Relaxed structures from a DFT study of interstitial H near the interface of nitrided SiO2 on 4H-SiC(11-20)

They can include metastable forms and reference structures, such as a clean host or a free molecule. Learned potentials proposed many of the starting structures, and made any amorphous part.

A periodic cell (C68H5N12O60Si107, charge -1), relaxed in r2SCAN:
252
Lattice="10.6618 0 0 0 10.0772 0 0.2082 1.0451 27.3764" pbc="T T T"
Si 2.648 0.191 0.604
C 2.73 2.152 0.573
Si 0.953 2.914 0.639
Si 8.027 0.413 0.715
Si 9.949 5.417 0.713
Si 6.212 7.811 0.7
C 6.316 9.691 0.698
Si 6.277 2.87 0.783
Si 4.599 5.304 0.789
Si 0.948 7.866 0.781
N 7.859 2.164 0.924
N 6.217 4.617 0.922
N 0.887 4.67 0.881
N 4.629 7.051 0.932
N 10.036 7.171 0.947
N 1.02 9.63 0.864
C 0.048 2.15 2.142
C 3.629 9.677 2.14
Si 0.082 0.261 2.173
Si 5.388 0.273 2.194
Si 3.591 2.761 2.205
Si 8.918 2.799 2.182
C 3.592 4.658 2.236
C 8.945 4.687 2.169
Si 1.831 5.294 2.217
Si 7.179 5.302 2.208
C 1.889 7.175 2.238
C 7.215 7.189 2.168
Si 3.656 7.77 2.22
Si 8.99 7.823 2.194
C 8.97 9.723 2.166
C 5.356 2.158 2.251
Si 2.727 0.236 3.714
Si 8.076 0.267 3.735
C 2.7 2.135 3.736
Si 0.924 2.772 3.725
Si 9.827 5.301 3.745
Si 6.309 7.813 3.736
C 0.945 9.706 3.749
C 6.295 9.706 3.734
C 8.069 2.167 3.762
Si 6.277 2.783 3.765
C 0.942 4.664 3.767
C 6.29 4.676 3.773
Si 4.503 5.291 3.769
C 4.527 7.192 3.782
C 9.837 7.203 3.772
Si 0.964 7.812 3.761
Si 0.066 0.257 5.285
Si 5.4 0.255 5.272
C 5.386 2.15 5.295
C 0.055 2.15 5.284
Si 3.604 2.767 5.278
Si 8.943 2.778 5.295
C 3.61 4.657 5.302
C 8.944 4.667 5.294
Si 1.833 5.29 5.294
Si 7.17 5.298 5.297
C 1.849 7.188 5.301
C 7.182 7.193 5.288
Si 3.627 7.813 5.297
Si 8.956 7.817 5.295
C 3.62 9.702 5.273
C 8.95 9.706 5.286
C 2.72 2.148 6.827
C 8.051 2.152 6.837
Si 0.944 2.772 6.82
Si 6.274 2.776 6.826
C 0.946 4.661 6.835
C 6.278 4.665 6.837
Si 4.501 5.292 6.831
Si 9.835 5.296 6.827
C 4.509 7.188 6.839
C 9.842 7.19 6.835
Si 0.956 7.812 6.827
Si 6.286 7.814 6.818
C 0.952 9.701 6.834
C 6.282 9.702 6.818
Si 2.727 10.332 6.816
Si 8.059 10.335 6.821
Si 5.391 10.334 8.35
C 10.716 2.147 8.365
C 5.383 2.151 8.36
Si 3.607 2.773 8.367
Si 8.939 2.772 8.371
C 3.61 4.662 8.369
C 8.942 4.661 8.368
Si 1.834 5.292 8.365
Si 7.168 5.295 8.364
C 1.844 7.187 8.363
C 7.176 7.189 8.355
Si 3.619 7.813 8.369
Si 8.952 7.812 8.362
C 3.614 9.703 8.364
C 8.948 9.701 8.365
Si 10.724 10.331 8.373
C 2.714 2.148 9.915
C 8.045 2.148 9.914
Si 0.934 2.766 9.905
Si 6.268 2.776 9.893
C 0.942 4.655 9.902
C 6.276 4.664 9.902
Si 4.502 5.294 9.9
Si 9.827 5.287 9.903
C 4.514 7.191 9.909
C 9.843 7.183 9.896
Si 0.96 7.807 9.895
Si 6.291 7.813 9.887
C 0.95 9.697 9.926
C 6.281 9.701 9.882
Si 2.726 10.329 9.909
Si 8.059 10.331 9.901
C 10.705 2.14 11.444
C 5.383 2.159 11.424
C 3.621 4.668 11.437
C 8.926 4.652 11.447
Si 1.835 5.279 11.431
Si 7.153 5.297 11.438
C 1.853 7.186 11.419
C 7.181 7.194 11.419
Si 8.968 7.811 11.428
C 8.942 9.703 11.444
Si 5.401 10.334 11.411
Si 3.594 2.776 11.456
Si 8.921 2.757 11.464
Si 3.634 7.811 11.45
C 3.613 9.707 11.457
Si 10.72 10.32 11.477
C 6.294 9.702 12.947
C 8.02 2.135 13.041
C 2.667 2.155 13.036
Si 0.891 2.732 13.012
Si 6.251 2.78 12.98
C 0.933 4.636 12.977
C 6.266 4.67 13.014
Si 4.482 5.3 12.997
Si 9.845 5.293 12.956
C 4.555 7.183 13.015
C 9.89 7.181 12.96
Si 0.998 7.799 12.975
Si 6.321 7.807 12.976
Si 2.705 10.347 13.004
Si 8.071 10.307 13.011
C 0.951 9.687 13.078
N 2.016 7.115 14.241
N 10.575 2.014 14.325
N 5.224 2.15 14.257
N 3.492 4.635 14.31
N 7.324 7.146 14.276
N 9.011 9.588 14.349
Si 1.881 5.38 14.413
Si 8.937 7.825 14.441
Si 5.345 10.463 14.366
Si 8.991 2.775 14.537
Si 3.641 2.882 14.466
C 8.996 4.676 14.533
Si 7.24 5.386 14.463
Si 3.592 7.83 14.481
C 3.648 9.696 14.48
Si 10.602 10.337 14.568
H 3.142 10.051 15.388
O 6.344 10.098 15.566
O 0.914 5.16 15.726
O 9.643 7.113 15.748
H 8.41 2.283 15.805
O 6.456 4.924 15.798
Si 9.971 5.498 15.909
O 4.191 7.325 15.9
O 3.13 2.523 15.984
O 0.451 9.897 16.075
O 4.148 4.674 17.116
Si 6.402 10.005 17.149
Si 5.732 5.037 17.223
Si 3.323 3.315 17.408
O 9.496 5.014 17.372
Si 4.643 7.589 17.431
O 7.788 9.327 17.543
O 5.146 9.112 17.625
O 6.411 1.411 17.733
Si 0.537 9.955 17.716
O 5.843 6.553 17.754
O 0.407 1.426 18.126
O 1.889 3.572 18.071
O 6.396 3.982 18.237
O 1.959 9.406 18.255
O 3.427 7.314 18.45
O 4.212 2.482 18.483
O 10.076 9.121 18.544
Si 5.82 2.543 18.696
Si 0.937 2.656 19.015
Si 9.842 5.001 18.956
Si 8.518 9.244 18.982
O 0.398 6.039 19.225
Si 2.734 8.474 19.343
O 10.297 3.519 19.409
O 7.845 7.984 19.727
O 8.583 5.46 19.864
O 8.248 10.554 19.9
O 3.928 9.273 20.069
O 6.286 2.288 20.197
O 1.808 2.175 20.278
O 1.762 7.858 20.473
Si 0.618 6.741 20.684
Si 8.389 6.837 20.729
Si 7.2 1.169 20.938
O 9.864 7.402 21.123
O 6.141 10.109 21.425
Si 4.551 9.77 21.476
O 3.761 1.058 21.786
Si 2.363 1.85 21.751
O 0.964 5.604 21.773
O 7.397 6.591 21.96
O 8.056 1.933 22.062
O 1.199 0.98 22.475
O 2.679 3.173 22.627
O 9.702 4.009 22.626
O 4.278 8.621 22.568
O 7.006 4.191 22.889
Si 8.316 3.23 23.025
Si 10.785 5.161 23.121
Si 6.776 5.771 23.246
O 5.216 6.282 23.448
O 10.139 6.495 23.716
Si 4.934 7.856 23.836
O 6.395 8.457 24.066
Si 1.043 10.867 24.077
Si 2.3 3.451 24.179
O 1.241 4.644 24.181
O 8.471 2.62 24.517
O 1.986 9.652 24.528
O 10.174 10.66 24.457
O 7.513 6.029 24.638
O 1.602 2.128 24.805
H 9.435 4.78 25.007
O 3.585 3.769 25.099
Si 9.133 6.267 25.053
O 8.92 7.985 25.103
O 4.012 8.199 25.148
O 7.638 10.308 25.064
Si 8.885 1.217 25.182
Si 7.515 8.698 25.203
Si 2.885 9.184 25.777
Si 4.046 4.013 26.621
O 6.881 8.308 26.648
O 3.423 10.506 26.635
O 9.468 6.159 26.706
O 9.176 1.331 26.773
O 5.598 3.49 26.839
H 0.418 3.656 26.78
O 1.905 8.401 26.806
O 4.12 5.639 26.861
H 5.991 11.076 27.177

A periodic cell (C68H5N12O60Si107, charge +1), relaxed in r2SCAN:
252
Lattice="10.6618 0 0 0 10.0772 0 0.2082 1.0451 27.3764" pbc="T T T"
Si 2.632 0.17 0.594
C 2.717 2.136 0.555
Si 0.947 2.87 0.642
Si 8.014 0.414 0.715
Si 6.189 7.83 0.719
C 6.3 9.705 0.697
Si 6.249 2.858 0.791
N 0.87 4.648 0.844
Si 4.583 5.297 0.771
Si 9.978 5.399 0.798
Si 0.942 7.846 0.762
N 0.997 9.606 0.843
N 7.863 2.189 0.875
N 6.216 4.615 0.887
N 4.619 7.048 0.901
N 9.996 7.126 0.871
C 0.036 2.132 2.131
C 8.92 4.666 2.137
C 3.613 9.666 2.123
C 8.956 9.71 2.146
Si 0.073 0.239 2.172
Si 5.37 0.268 2.203
C 5.343 2.151 2.245
Si 3.577 2.749 2.204
Si 8.907 2.771 2.191
C 3.584 4.647 2.214
Si 1.829 5.281 2.214
Si 7.146 5.295 2.21
C 1.866 7.159 2.213
C 7.197 7.179 2.152
Si 3.641 7.761 2.209
Si 8.963 7.811 2.183
Si 2.716 0.225 3.715
Si 8.062 0.25 3.738
C 2.69 2.124 3.724
C 8.055 2.154 3.747
Si 0.917 2.756 3.73
C 0.932 4.651 3.744
C 9.825 7.192 3.739
Si 6.289 7.807 3.742
C 0.934 9.693 3.736
C 6.279 9.697 3.727
Si 6.263 2.772 3.771
C 6.279 4.666 3.759
Si 4.488 5.282 3.768
Si 9.822 5.293 3.751
C 4.509 7.182 3.763
Si 0.954 7.803 3.758
Si 0.057 0.245 5.287
Si 5.388 0.245 5.279
C 0.045 2.139 5.273
C 5.376 2.141 5.288
Si 3.595 2.757 5.282
Si 8.934 2.765 5.295
C 3.6 4.647 5.289
C 8.933 4.656 5.275
Si 1.824 5.28 5.293
Si 7.157 5.291 5.298
C 1.835 7.177 5.285
C 7.17 7.184 5.274
Si 3.614 7.804 5.295
Si 8.943 7.808 5.289
C 3.609 9.692 5.263
C 8.941 9.695 5.274
C 2.712 2.139 6.819
C 8.044 2.143 6.826
Si 0.936 2.763 6.823
Si 6.266 2.768 6.83
C 0.937 4.652 6.822
C 6.27 4.656 6.826
Si 4.492 5.284 6.832
Si 9.827 5.287 6.825
C 4.499 7.18 6.827
C 9.831 7.181 6.817
Si 0.946 7.804 6.826
Si 6.275 7.806 6.819
C 0.943 9.692 6.824
C 6.273 9.694 6.811
Si 2.718 10.323 6.819
Si 8.05 10.326 6.823
C 7.167 7.181 8.346
C 5.377 2.143 8.355
C 10.71 2.139 8.358
Si 3.601 2.765 8.37
Si 8.934 2.764 8.372
C 3.603 4.654 8.361
C 8.935 4.653 8.357
Si 1.827 5.284 8.364
Si 7.161 5.289 8.365
C 1.835 7.179 8.352
Si 3.611 7.806 8.369
Si 8.943 7.804 8.359
C 3.606 9.695 8.358
C 8.941 9.693 8.356
Si 5.384 10.327 8.354
Si 10.717 10.323 8.375
C 2.71 2.141 9.912
C 8.041 2.142 9.909
Si 0.93 2.76 9.907
Si 6.264 2.77 9.895
C 0.936 4.649 9.896
C 6.27 4.658 9.897
Si 4.496 5.288 9.901
Si 9.821 5.281 9.903
C 4.507 7.184 9.903
C 9.836 7.176 9.887
Si 0.953 7.801 9.894
Si 6.284 7.807 9.888
C 0.945 9.69 9.92
C 6.276 9.695 9.88
Si 2.721 10.322 9.912
Si 8.053 10.325 9.902
C 10.703 2.135 11.441
C 5.38 2.154 11.423
C 8.922 4.646 11.444
C 3.617 4.663 11.435
Si 1.831 5.274 11.431
Si 7.149 5.292 11.439
C 1.848 7.18 11.414
C 7.176 7.189 11.415
Si 8.963 7.806 11.427
C 8.939 9.697 11.441
Si 5.397 10.33 11.415
Si 3.591 2.771 11.459
Si 8.919 2.752 11.464
Si 3.628 7.805 11.451
C 3.61 9.702 11.455
Si 10.716 10.315 11.477
C 8.018 2.132 13.04
C 2.665 2.151 13.039
Si 0.89 2.728 13.012
Si 6.25 2.777 12.982
C 0.93 4.632 12.975
C 6.265 4.667 13.015
Si 4.48 5.296 12.999
Si 9.843 5.289 12.958
C 4.552 7.179 13.015
C 9.887 7.176 12.956
Si 0.994 7.794 12.974
Si 6.317 7.804 12.977
C 6.292 9.699 12.952
Si 2.704 10.343 13.007
Si 8.069 10.304 13.012
C 0.95 9.683 13.075
N 2.013 7.112 14.238
N 10.574 2.01 14.324
N 5.223 2.149 14.257
N 3.491 4.632 14.313
N 7.322 7.144 14.275
N 9.009 9.585 14.348
Si 1.882 5.377 14.411
Si 8.935 7.823 14.438
Si 5.346 10.463 14.373
Si 8.99 2.771 14.538
Si 3.643 2.88 14.471
C 8.997 4.673 14.543
Si 7.24 5.385 14.464
Si 3.588 7.828 14.482
C 3.649 9.693 14.483
Si 10.598 10.335 14.561
H 3.139 10.049 15.389
O 6.348 10.122 15.584
O 0.918 5.158 15.729
O 9.642 7.114 15.749
H 8.409 2.276 15.806
O 6.461 4.932 15.806
Si 9.979 5.503 15.911
O 4.181 7.325 15.91
O 3.146 2.525 16
O 0.446 9.898 16.076
O 4.157 4.687 17.131
Si 5.741 5.052 17.228
Si 6.399 10.018 17.163
Si 3.339 3.324 17.415
O 9.539 5.047 17.404
Si 4.642 7.598 17.431
O 5.144 9.12 17.633
O 7.783 9.337 17.581
Si 0.538 9.975 17.706
O 6.422 1.41 17.787
O 5.845 6.567 17.769
O 0.386 1.446 18.118
O 1.903 3.581 18.085
O 6.412 4.003 18.251
O 1.965 9.446 18.26
O 4.225 2.506 18.512
O 3.432 7.339 18.472
O 10.093 9.142 18.569
Si 5.834 2.569 18.713
Si 0.946 2.659 19.005
Si 9.873 5.013 18.979
Si 8.539 9.284 18.998
O 0.427 6.045 19.312
Si 2.747 8.518 19.334
O 10.328 3.536 19.455
O 7.904 8.024 19.79
O 8.614 5.478 19.901
O 8.277 10.586 19.941
O 3.939 9.328 20.066
O 6.315 2.336 20.227
O 1.817 2.143 20.267
O 1.779 7.922 20.496
Si 0.664 6.791 20.728
Si 8.435 6.855 20.747
Si 7.217 1.206 20.95
O 9.897 7.371 21.255
Si 4.569 9.791 21.47
O 6.156 10.153 21.461
Si 2.355 1.83 21.737
O 3.753 1.046 21.859
O 1.064 5.718 21.893
O 7.453 6.62 22.012
O 8.076 1.96 22.116
O 1.178 0.97 22.465
O 4.319 8.593 22.534
O 2.636 3.169 22.616
O 9.662 4.167 22.646
O 6.983 4.2 22.925
Si 8.326 3.281 23.017
Si 0.209 5.155 23.14
Si 6.808 5.778 23.237
O 5.295 6.303 23.55
Si 4.943 7.887 23.833
O 10.251 6.387 23.999
O 6.413 8.509 24.062
Si 1.028 10.837 24.057
Si 2.318 3.38 24.185
O 1.191 4.525 24.247
O 10.136 10.718 24.429
O 1.906 9.575 24.517
O 8.599 2.811 24.56
O 7.701 5.964 24.617
O 1.655 2.049 24.82
Si 9.07 6.702 24.989
O 7.562 10.54 25.004
O 3.601 3.75 25.081
O 4.021 8.228 25.133
O 8.893 8.276 25.085
Si 8.903 1.348 25.178
Si 7.416 8.961 25.209
Si 2.853 9.172 25.761
Si 4.038 4 26.611
O 9.401 6.022 26.585
O 6.916 8.408 26.631
O 3.39 10.49 26.61
H 8.915 5.175 26.68
O 9.17 1.337 26.767
O 5.593 3.485 26.828
H 0.395 3.633 26.782
O 4.109 5.629 26.838
O 1.885 8.364 26.784
H 5.961 11.094 27.186

A periodic cell (C68H5N12O60Si107, net moment 1 μB), relaxed in r2SCAN:
252
Lattice="10.6618 0 0 0 10.0772 0 0.2082 1.0451 27.3764" pbc="T T T"
Si 2.586 0.097 0.651
Si 8.007 0.384 0.741
Si 0.878 2.846 0.661
Si 4.612 5.273 0.749
Si 9.918 5.356 0.684
Si 6.191 7.802 0.725
C 6.292 9.672 0.718
C 2.526 1.978 0.812
Si 6.256 2.817 0.839
Si 0.913 7.787 0.784
N 0.841 4.609 0.854
N 6.219 4.569 0.924
N 4.625 7.019 0.923
N 9.986 7.098 0.914
N 0.96 9.536 0.876
N 7.841 2.125 0.953
C 8.921 4.638 2.141
Si 0.051 0.199 2.192
Si 5.356 0.229 2.217
C 10.658 2.091 2.172
Si 3.565 2.712 2.204
Si 8.886 2.75 2.216
C 3.572 4.608 2.168
Si 1.803 5.235 2.195
Si 7.158 5.258 2.22
C 1.863 7.112 2.23
C 7.193 7.144 2.166
Si 3.636 7.713 2.224
Si 8.965 7.77 2.196
C 3.605 9.607 2.155
C 8.941 9.668 2.171
C 5.324 2.11 2.274
Si 2.707 0.191 3.728
Si 0.906 2.721 3.74
Si 9.815 5.257 3.736
Si 6.284 7.77 3.746
C 6.269 9.661 3.746
Si 8.05 0.22 3.75
C 2.683 2.094 3.754
C 8.039 2.122 3.782
Si 6.251 2.738 3.789
C 0.928 4.614 3.753
C 6.271 4.632 3.772
Si 4.481 5.242 3.75
C 4.505 7.139 3.779
C 9.82 7.157 3.763
Si 0.948 7.764 3.765
C 0.926 9.658 3.757
Si 0.049 0.215 5.297
Si 5.38 0.214 5.289
C 5.366 2.109 5.312
C 10.699 2.109 5.294
Si 3.587 2.727 5.294
Si 8.926 2.737 5.309
C 3.594 4.616 5.288
C 8.929 4.627 5.284
Si 1.817 5.247 5.29
Si 7.153 5.259 5.302
C 1.831 7.145 5.299
C 7.165 7.153 5.288
Si 3.609 7.769 5.302
Si 8.94 7.776 5.298
C 3.602 9.659 5.281
C 8.933 9.664 5.291
C 2.705 2.112 6.839
C 8.038 2.117 6.848
Si 0.93 2.736 6.832
Si 6.26 2.74 6.841
C 0.933 4.625 6.832
C 6.265 4.629 6.838
Si 4.488 5.257 6.829
Si 9.822 5.26 6.827
C 4.495 7.152 6.84
C 9.827 7.154 6.833
Si 0.942 7.776 6.832
Si 6.271 7.779 6.825
C 0.937 9.665 6.84
C 6.268 9.667 6.827
Si 2.712 10.295 6.829
Si 8.045 10.3 6.832
C 5.372 2.12 8.372
C 10.706 2.116 8.374
Si 3.596 2.742 8.379
Si 8.93 2.742 8.383
C 3.6 4.631 8.368
C 8.932 4.63 8.369
Si 1.823 5.261 8.367
Si 7.157 5.265 8.37
C 1.833 7.156 8.365
C 7.164 7.158 8.358
Si 3.608 7.782 8.375
Si 8.94 7.781 8.366
C 3.603 9.671 8.372
C 8.937 9.67 8.371
Si 5.38 10.303 8.362
Si 10.713 10.3 8.383
C 2.706 2.123 9.928
C 8.037 2.123 9.925
Si 0.927 2.741 9.915
Si 6.261 2.75 9.903
C 0.934 4.63 9.906
C 6.268 4.639 9.907
Si 4.494 5.268 9.903
Si 9.819 5.262 9.908
C 4.506 7.165 9.914
C 9.835 7.158 9.899
Si 0.951 7.782 9.901
Si 6.282 7.788 9.894
C 0.942 9.671 9.933
C 6.274 9.676 9.891
Si 2.718 10.303 9.92
Si 8.051 10.306 9.911
C 5.378 2.139 11.435
C 3.616 4.648 11.443
Si 1.83 5.259 11.436
Si 7.148 5.277 11.443
C 1.848 7.166 11.424
C 7.176 7.174 11.424
Si 8.963 7.791 11.433
Si 5.395 10.314 11.422
C 10.701 2.12 11.453
Si 8.916 2.737 11.474
Si 3.589 2.756 11.468
C 8.921 4.632 11.456
Si 3.628 7.79 11.458
C 3.608 9.688 11.466
C 8.938 9.683 11.452
Si 10.715 10.3 11.485
Si 0.888 2.718 13.02
Si 6.248 2.767 12.989
C 0.93 4.621 12.984
C 6.265 4.657 13.021
Si 4.481 5.285 13.004
Si 9.843 5.278 12.966
C 4.553 7.168 13.025
C 9.888 7.165 12.964
Si 0.996 7.784 12.981
Si 6.318 7.793 12.982
C 6.291 9.687 12.96
Si 2.704 10.333 13.015
Si 8.069 10.294 13.02
C 2.663 2.141 13.053
C 8.017 2.121 13.053
C 0.951 9.672 13.085
N 2.016 7.104 14.249
N 10.573 2.004 14.333
N 5.22 2.143 14.266
N 3.492 4.625 14.32
N 7.325 7.137 14.281
Si 1.883 5.369 14.416
Si 8.938 7.816 14.441
N 9.013 9.577 14.356
Si 5.347 10.457 14.376
Si 8.99 2.764 14.548
Si 3.641 2.874 14.483
Si 7.243 5.378 14.466
Si 3.591 7.822 14.49
C 3.651 9.687 14.491
C 8.998 4.667 14.556
Si 10.601 10.329 14.567
H 3.141 10.041 15.398
O 6.363 10.134 15.579
O 0.92 5.152 15.735
H 8.413 2.271 15.818
O 6.454 4.929 15.802
O 9.649 7.115 15.752
Si 9.982 5.504 15.922
O 4.189 7.34 15.923
O 3.151 2.537 16.019
O 0.46 9.91 16.081
O 4.16 4.712 17.137
Si 5.746 5.071 17.227
Si 6.426 10.055 17.16
Si 3.342 3.351 17.429
O 9.551 5.077 17.422
Si 4.672 7.623 17.437
O 5.188 9.139 17.635
O 7.832 9.42 17.567
Si 0.568 10.006 17.709
O 6.411 1.451 17.77
O 5.872 6.587 17.757
O 0.42 1.48 18.113
O 1.91 3.618 18.099
O 1.995 9.469 18.247
O 6.42 4.032 18.253
O 4.229 2.541 18.529
O 3.473 7.375 18.49
O 10.124 9.185 18.577
Si 5.839 2.601 18.719
Si 0.951 2.695 19.02
Si 9.895 5.054 18.999
Si 8.569 9.344 18.995
O 0.468 6.062 19.328
Si 2.781 8.561 19.34
O 10.322 3.562 19.453
O 7.92 8.075 19.748
O 8.645 5.541 19.916
O 8.306 10.642 19.943
O 3.96 9.405 20.051
O 6.336 2.377 20.222
O 1.804 2.192 20.291
O 1.822 7.954 20.496
Si 0.695 6.833 20.741
Si 8.47 6.938 20.738
Si 7.246 1.261 20.96
O 9.937 7.47 21.205
Si 4.582 9.883 21.458
O 6.177 10.208 21.451
O 3.789 1.159 21.817
Si 2.355 1.888 21.764
O 1.065 5.777 21.92
O 7.493 6.754 21.996
O 8.09 2.028 22.116
O 1.217 0.979 22.485
O 4.287 8.714 22.53
O 2.607 3.22 22.652
O 9.742 4.152 22.683
O 7.065 4.33 22.844
Si 8.353 3.35 23.028
Si 0.22 5.22 23.191
Si 6.862 5.902 23.224
O 5.311 6.424 23.429
Si 4.932 7.978 23.805
O 10.201 6.438 23.98
O 6.385 8.607 24.067
Si 0.997 10.885 24.079
Si 2.305 3.432 24.233
O 1.236 4.626 24.293
O 10.092 10.814 24.397
O 8.522 2.857 24.575
O 7.698 6.088 24.61
O 1.83 9.608 24.574
O 1.619 2.1 24.834
H 5.832 4.684 24.848
O 7.533 10.578 25.044
O 3.586 3.728 25.138
Si 9.104 6.727 25.111
O 3.975 8.259 25.095
O 8.893 8.33 25.071
Si 8.863 1.401 25.196
Si 7.424 8.985 25.216
Si 4.845 4.427 25.849
Si 2.81 9.169 25.78
O 9.504 6.136 26.569
O 6.898 8.403 26.626
O 3.355 10.47 26.644
O 4.324 5.738 26.675
O 9.159 1.35 26.782
H 0.355 3.582 26.796
O 1.879 8.324 26.805
O 5.625 3.424 26.88
H 5.951 11.063 27.209
